Relaxed structures: C2/c PaCl5(110) on Fd-3m Si(111)

2 cells of PaCl5(110) on 9 of Si(111), with [1-12] along [2-31]; the film is strained by +2.1% and −1.8% in the plane and +0.1% along its normal. The learned potential PET-MAD placed the film on the substrate, for up to three pairs of terminations. DFT then relaxed up to 6 Å on each side of the interface, with the rest of the substrate held and the rest of the film rigid, and the same atoms of each slab alone.

The strained slab of C2/c PaCl5(110) alone (60 Cl and 12 Pa atoms), relaxed in r2SCAN+rVV10:
72
Lattice="-1.9202 9.9774 0 -11.5209 0 0 0 0 30.72" pbc="T T F"
Cl -6.98 0.449 6.574
Cl -2.18 5.438 6.574
Cl -4.121 2.503 7.324
Cl -9.325 3.765 7.298
Cl -10.841 7.492 7.324
Cl -4.525 8.754 7.297
Cl -1.01 2.278 8.156
Cl -7.731 7.267 8.156
Cl -10.171 0.279 8.463
Cl -5.371 5.268 8.463
Pa -2.859 4.226 8.629
Pa -9.58 9.215 8.629
Pa -10.161 2.885 9.466
Pa -5.361 7.874 9.466
Cl -11.944 4.917 9.786
Cl -7.144 9.906 9.786
Cl -7.741 1.716 9.89
Cl -2.941 6.705 9.89
Cl -8.88 4.616 10.744
Cl -4.08 9.605 10.744
Cl -3.457 3.143 10.776
Cl -10.177 8.132 10.776
Cl -11.056 1.882 11.543
Cl -6.256 6.871 11.543
Cl -6.314 3.193 12.857
Cl -13.035 8.182 12.857
Cl -8.679 0.443 13.595
Cl -3.879 5.432 13.595
Cl -2.154 1.8 13.655
Cl -8.875 6.789 13.655
Cl -5.554 0.083 14.579
Cl -12.275 5.072 14.579
Cl -9.838 3.184 14.738
Cl -5.037 8.172 14.738
Pa -7.262 2.093 14.873
Pa -2.462 7.081 14.873
Pa -2.929 0.773 15.776
Pa -9.649 5.762 15.776
Cl -7.08 4.679 15.912
Cl -2.28 9.668 15.912
Cl -4.642 2.793 16.044
Cl -11.363 7.781 16.044
Cl -8.036 1.081 17
Cl -3.236 6.069 17
Cl -1.528 2.432 17.066
Cl -8.248 7.421 17.066
Cl -10.597 4.665 17.79
Cl -5.797 9.654 17.79
Cl -10.556 1.025 19.172
Cl -5.755 6.014 19.172
Cl -8.062 3.281 19.815
Cl -3.262 8.27 19.815
Cl -1.975 4.843 19.9
Cl -8.696 9.832 19.9
Cl -2.435 1.281 20.55
Cl -9.155 6.27 20.55
Cl -5.046 2.909 20.948
Cl -11.767 7.898 20.948
Pa -0.098 0.01 21.179
Pa -6.818 4.999 21.179
Pa -2.546 3.709 22.048
Pa -9.267 8.697 22.048
Cl -11.532 2.677 22.214
Cl -6.732 7.666 22.214
Cl -9.252 0.618 22.641
Cl -4.452 5.607 22.641
Cl -7.797 4.131 23.31
Cl -2.997 9.12 23.31
Cl -6.104 0.45 23.405
Cl -1.304 5.438 23.405
Cl -3.16 2.344 24.052
Cl -9.881 7.333 24.052
